Relaxed structures from a DFT study of P on Si's site next to P on Si's site in Si3N4 (P63/m)

They can include metastable forms, forms that only their symmetry keeps from distorting, and reference structures, such as a clean host or a free molecule. Many lattices were held, and may come from another functional. Learned potentials proposed many of the starting structures, and made any amorphous part.

A supercell with the defect (48 N, 2 P and 34 Si atoms), relaxed in r2SCAN:
84
Lattice="3.8027 -6.5865 -5.8122 3.8027 6.5865 -5.8122 7.6055 0 5.8122" pbc="T T T"
N 10.006 -0.216 -9.456
N 6.21 -1.971 -9.447
N 6.581 2.173 -9.417
Si 5.393 -1.519 -7.986
Si 10.033 -1.157 -8.008
Si 7.408 2.686 -7.972
Si 7.807 -2.659 -6.541
N 6.229 -1.954 -6.525
N 9.989 -0.209 -6.542
Si 5.18 1.143 -6.521
Si 9.793 1.511 -6.544
N 6.635 2.123 -6.482
N 5.158 -4.629 -5.084
Si 3.578 -3.916 -5.076
N 3.817 -2.205 -5.07
N 8.617 -2.173 -5.088
N 11.405 -2.194 -5.099
Si 5.401 -1.526 -5.055
Si 13.001 -1.525 -5.115
Si 10.023 -1.16 -5.092
N 5.189 0.194 -5.077
N 12.815 0.204 -5.088
N 8.915 1.968 -5.087
P 7.395 2.72 -5.085
N 7.494 4.257 -5.086
N 4.753 4.454 -5.086
Si 6.25 5.372 -5.085
N 6.633 2.128 -3.686
Si 5.999 -5.087 -3.641
N 7.574 -4.372 -3.645
N 10.384 -4.399 -3.64
Si 7.811 -2.66 -3.63
N 6.241 -1.936 -3.585
N 2.393 -0.218 -3.627
N 9.987 -0.206 -3.638
Si 5.176 1.149 -3.64
Si 12.786 1.145 -3.628
Si 9.797 1.516 -3.632
N 3.805 2.199 -3.629
N 11.389 2.179 -3.637
Si 3.995 3.925 -3.64
Si 9.211 5.1 -2.269
N 5.176 -4.62 -2.181
Si 11.193 -3.913 -2.181
N 8.674 -2.226 -2.195
N 11.414 -2.196 -2.172
Si 2.451 -1.163 -2.16
Si 10.036 -1.16 -2.182
N 5.2 0.236 -2.17
N 12.818 0.208 -2.169
N 8.986 1.978 -2.18
Si 7.41 2.691 -2.2
N 4.822 4.407 -2.184
N 7.623 4.399 -2.216
N 3.843 -2.193 -2.148
Si 5.423 -1.483 -2.095
N 6.581 2.198 -0.754
N 10.024 4.631 -0.783
Si 8.978 -5.44 -0.732
N 7.581 -4.405 -0.725
N 10.38 -4.416 -0.726
Si 7.871 -2.712 -0.738
N 6.373 -1.823 -0.674
N 2.406 -0.218 -0.715
N 9.991 -0.213 -0.724
Si 5.15 1.206 -0.739
Si 2.192 1.499 -0.721
Si 9.822 1.519 -0.722
N 3.771 2.215 -0.721
N 11.416 2.195 -0.727
Si 11.61 3.924 -0.726
N 8.714 -2.289 0.728
Si 10.044 -1.165 0.732
P 6.586 -0.756 0.726
N 5.179 0.241 0.718
N 8.995 1.994 0.725
Si 7.396 2.675 0.715
N 6.375 -1.824 2.129
Si 7.877 -2.711 2.199
Si 5.15 1.203 2.177
Si 9.815 1.513 2.181
N 5.187 0.231 3.611
N 8.971 1.957 3.633
N 8.692 -2.237 3.654

A supercell with the defect (48 N, 2 P and 34 Si atoms), relaxed in HSE06:
84
Lattice="3.8027 -6.5865 -5.8122 3.8027 6.5865 -5.8122 7.6055 0 5.8122" pbc="T T T"
N 10.004 -0.216 -9.457
N 6.21 -1.971 -9.448
N 6.579 2.174 -9.418
Si 5.394 -1.52 -7.987
Si 10.035 -1.157 -8.01
Si 7.406 2.687 -7.971
Si 7.808 -2.66 -6.54
N 6.23 -1.954 -6.526
N 9.99 -0.21 -6.543
Si 5.179 1.142 -6.52
Si 9.792 1.511 -6.543
N 6.634 2.121 -6.481
N 5.157 -4.627 -5.083
Si 3.576 -3.914 -5.076
N 3.817 -2.204 -5.07
N 8.618 -2.174 -5.087
N 11.406 -2.196 -5.101
Si 5.402 -1.527 -5.054
Si 13.001 -1.526 -5.116
Si 10.025 -1.161 -5.093
N 5.189 0.193 -5.076
N 12.814 0.204 -5.088
N 8.912 1.967 -5.086
P 7.392 2.717 -5.086
N 7.487 4.253 -5.09
N 4.752 4.452 -5.085
Si 6.247 5.371 -5.087
N 6.63 2.129 -3.687
Si 5.998 -5.086 -3.641
N 7.574 -4.373 -3.645
N 10.384 -4.399 -3.641
Si 7.812 -2.661 -3.63
N 6.242 -1.936 -3.584
N 2.394 -0.217 -3.627
N 9.989 -0.206 -3.639
Si 5.174 1.148 -3.639
Si 12.784 1.145 -3.627
Si 9.796 1.516 -3.632
N 3.805 2.198 -3.628
N 11.388 2.181 -3.637
Si 3.994 3.924 -3.639
Si 9.213 5.1 -2.271
N 5.175 -4.62 -2.18
Si 11.192 -3.912 -2.181
N 8.676 -2.226 -2.194
N 11.414 -2.196 -2.172
Si 2.454 -1.163 -2.16
Si 10.038 -1.159 -2.184
N 5.2 0.236 -2.169
N 12.817 0.208 -2.169
N 8.985 1.977 -2.18
Si 7.409 2.692 -2.202
N 4.823 4.406 -2.184
N 7.624 4.399 -2.22
N 3.845 -2.193 -2.147
Si 5.425 -1.483 -2.094
N 6.581 2.198 -0.756
N 10.024 4.629 -0.784
Si 8.976 -5.439 -0.731
N 7.579 -4.404 -0.724
N 10.378 -4.415 -0.727
Si 7.873 -2.71 -0.738
N 6.378 -1.816 -0.673
N 2.404 -0.218 -0.716
N 9.993 -0.212 -0.726
Si 5.151 1.205 -0.737
Si 2.192 1.5 -0.72
Si 9.822 1.519 -0.722
N 3.771 2.214 -0.719
N 11.416 2.195 -0.727
Si 11.61 3.922 -0.726
N 8.713 -2.286 0.728
Si 10.045 -1.163 0.731
P 6.59 -0.758 0.726
N 5.188 0.241 0.72
N 8.994 1.993 0.726
Si 7.396 2.674 0.714
N 6.38 -1.817 2.128
Si 7.879 -2.709 2.199
Si 5.15 1.202 2.178
Si 9.815 1.514 2.182
N 5.188 0.232 3.612
N 8.971 1.958 3.634
N 8.693 -2.237 3.655

A supercell with the defect (48 N, 2 P and 34 Si atoms), relaxed in PBEsol:
84
Lattice="3.8027 -6.5865 -5.8122 3.8027 6.5865 -5.8122 7.6055 0 5.8122" pbc="T T T"
N 10.011 -0.205 -9.456
N 6.221 -1.981 -9.448
N 6.564 2.172 -9.417
Si 5.4 -1.535 -7.986
Si 10.044 -1.146 -8.007
Si 7.386 2.691 -7.97
Si 7.823 -2.663 -6.54
N 6.239 -1.965 -6.524
N 9.993 -0.199 -6.541
Si 5.173 1.132 -6.52
Si 9.784 1.522 -6.543
N 6.622 2.127 -6.477
N 5.145 -4.618 -5.084
Si 3.557 -3.913 -5.076
N 3.814 -2.203 -5.07
N 8.632 -2.174 -5.087
N 11.406 -2.199 -5.099
Si 5.407 -1.542 -5.053
Si 13.008 -1.542 -5.116
Si 10.034 -1.151 -5.091
N 5.184 0.18 -5.077
N 12.808 0.189 -5.088
N 8.904 1.968 -5.087
P 7.388 2.726 -5.085
N 7.526 4.27 -5.085
N 4.775 4.457 -5.085
Si 6.271 5.383 -5.085
N 6.62 2.131 -3.689
Si 5.989 -5.074 -3.64
N 7.571 -4.375 -3.647
N 10.371 -4.411 -3.642
Si 7.826 -2.665 -3.632
N 6.25 -1.946 -3.583
N 2.392 -0.203 -3.627
N 9.992 -0.196 -3.637
Si 5.168 1.138 -3.64
Si 12.774 1.131 -3.628
Si 9.79 1.527 -3.634
N 3.807 2.2 -3.629
N 11.387 2.179 -3.639
Si 4.013 3.923 -3.64
Si 9.218 5.083 -2.272
N 5.162 -4.61 -2.18
Si 11.175 -3.913 -2.181
N 8.691 -2.23 -2.197
N 11.414 -2.198 -2.171
Si 2.462 -1.149 -2.161
Si 10.045 -1.149 -2.183
N 5.194 0.223 -2.172
N 12.814 0.195 -2.168
N 8.977 1.989 -2.182
Si 7.392 2.692 -2.201
N 4.838 4.407 -2.184
N 7.623 4.397 -2.214
N 3.843 -2.191 -2.15
Si 5.431 -1.498 -2.093
N 6.567 2.188 -0.754
N 10.035 4.621 -0.785
Si 8.965 -5.454 -0.732
N 7.577 -4.406 -0.725
N 10.363 -4.42 -0.727
Si 7.883 -2.714 -0.741
N 6.383 -1.826 -0.671
N 2.412 -0.205 -0.714
N 9.991 -0.199 -0.726
Si 5.139 1.187 -0.735
Si 2.184 1.513 -0.72
Si 9.817 1.534 -0.724
N 3.769 2.213 -0.719
N 11.418 2.196 -0.728
Si 11.628 3.922 -0.725
N 8.722 -2.282 0.727
Si 10.051 -1.149 0.732
P 6.608 -0.756 0.726
N 5.167 0.213 0.718
N 8.989 2.007 0.724
Si 7.381 2.671 0.714
N 6.385 -1.827 2.126
Si 7.89 -2.713 2.2
Si 5.137 1.184 2.175
Si 9.81 1.53 2.182
N 5.178 0.215 3.611
N 8.961 1.968 3.634
N 8.711 -2.24 3.654

A supercell with the defect (48 N, 2 P and 34 Si atoms), relaxed in RPBE:
84
Lattice="3.8027 -6.5865 -5.8122 3.8027 6.5865 -5.8122 7.6055 0 5.8122" pbc="T T T"
N 10.008 -0.207 -9.456
N 6.221 -1.976 -9.448
N 6.569 2.168 -9.418
Si 5.401 -1.531 -7.986
Si 10.042 -1.147 -8.007
Si 7.389 2.689 -7.971
Si 7.82 -2.661 -6.541
N 6.24 -1.958 -6.525
N 9.988 -0.201 -6.541
Si 5.174 1.134 -6.52
Si 9.784 1.519 -6.543
N 6.625 2.122 -6.48
N 5.144 -4.624 -5.084
Si 3.561 -3.915 -5.077
N 3.816 -2.205 -5.07
N 8.628 -2.171 -5.087
N 11.406 -2.197 -5.099
Si 5.408 -1.538 -5.053
Si 13.009 -1.538 -5.116
Si 10.031 -1.152 -5.091
N 5.186 0.183 -5.077
N 12.813 0.191 -5.088
N 8.907 1.966 -5.086
P 7.39 2.728 -5.085
N 7.53 4.274 -5.085
N 4.77 4.462 -5.086
Si 6.268 5.382 -5.085
N 6.622 2.126 -3.686
Si 5.989 -5.077 -3.641
N 7.57 -4.373 -3.646
N 10.373 -4.411 -3.642
Si 7.823 -2.662 -3.631
N 6.251 -1.939 -3.583
N 2.389 -0.206 -3.627
N 9.986 -0.199 -3.637
Si 5.169 1.139 -3.64
Si 12.777 1.133 -3.628
Si 9.789 1.524 -3.633
N 3.806 2.2 -3.629
N 11.387 2.178 -3.638
Si 4.01 3.926 -3.64
Si 9.219 5.086 -2.272
N 5.163 -4.615 -2.181
Si 11.177 -3.914 -2.181
N 8.688 -2.228 -2.196
N 11.415 -2.198 -2.171
Si 2.46 -1.152 -2.161
Si 10.043 -1.151 -2.182
N 5.196 0.225 -2.171
N 12.817 0.198 -2.169
N 8.977 1.984 -2.18
Si 7.394 2.69 -2.2
N 4.834 4.41 -2.184
N 7.624 4.397 -2.215
N 3.845 -2.192 -2.149
Si 5.432 -1.494 -2.093
N 6.569 2.188 -0.753
N 10.035 4.626 -0.785
Si 8.968 -5.452 -0.732
N 7.577 -4.407 -0.725
N 10.368 -4.423 -0.727
Si 7.881 -2.714 -0.74
N 6.38 -1.828 -0.671
N 2.408 -0.208 -0.715
N 9.987 -0.202 -0.725
Si 5.139 1.191 -0.735
Si 2.183 1.509 -0.721
Si 9.817 1.531 -0.723
N 3.768 2.214 -0.721
N 11.417 2.197 -0.727
Si 11.625 3.925 -0.725
N 8.723 -2.286 0.728
Si 10.051 -1.153 0.732
P 6.612 -0.75 0.725
N 5.161 0.214 0.718
N 8.987 2.002 0.725
Si 7.382 2.672 0.714
N 6.382 -1.829 2.126
Si 7.887 -2.712 2.2
Si 5.138 1.186 2.174
Si 9.81 1.527 2.182
N 5.182 0.218 3.611
N 8.96 1.962 3.633
N 8.708 -2.238 3.654
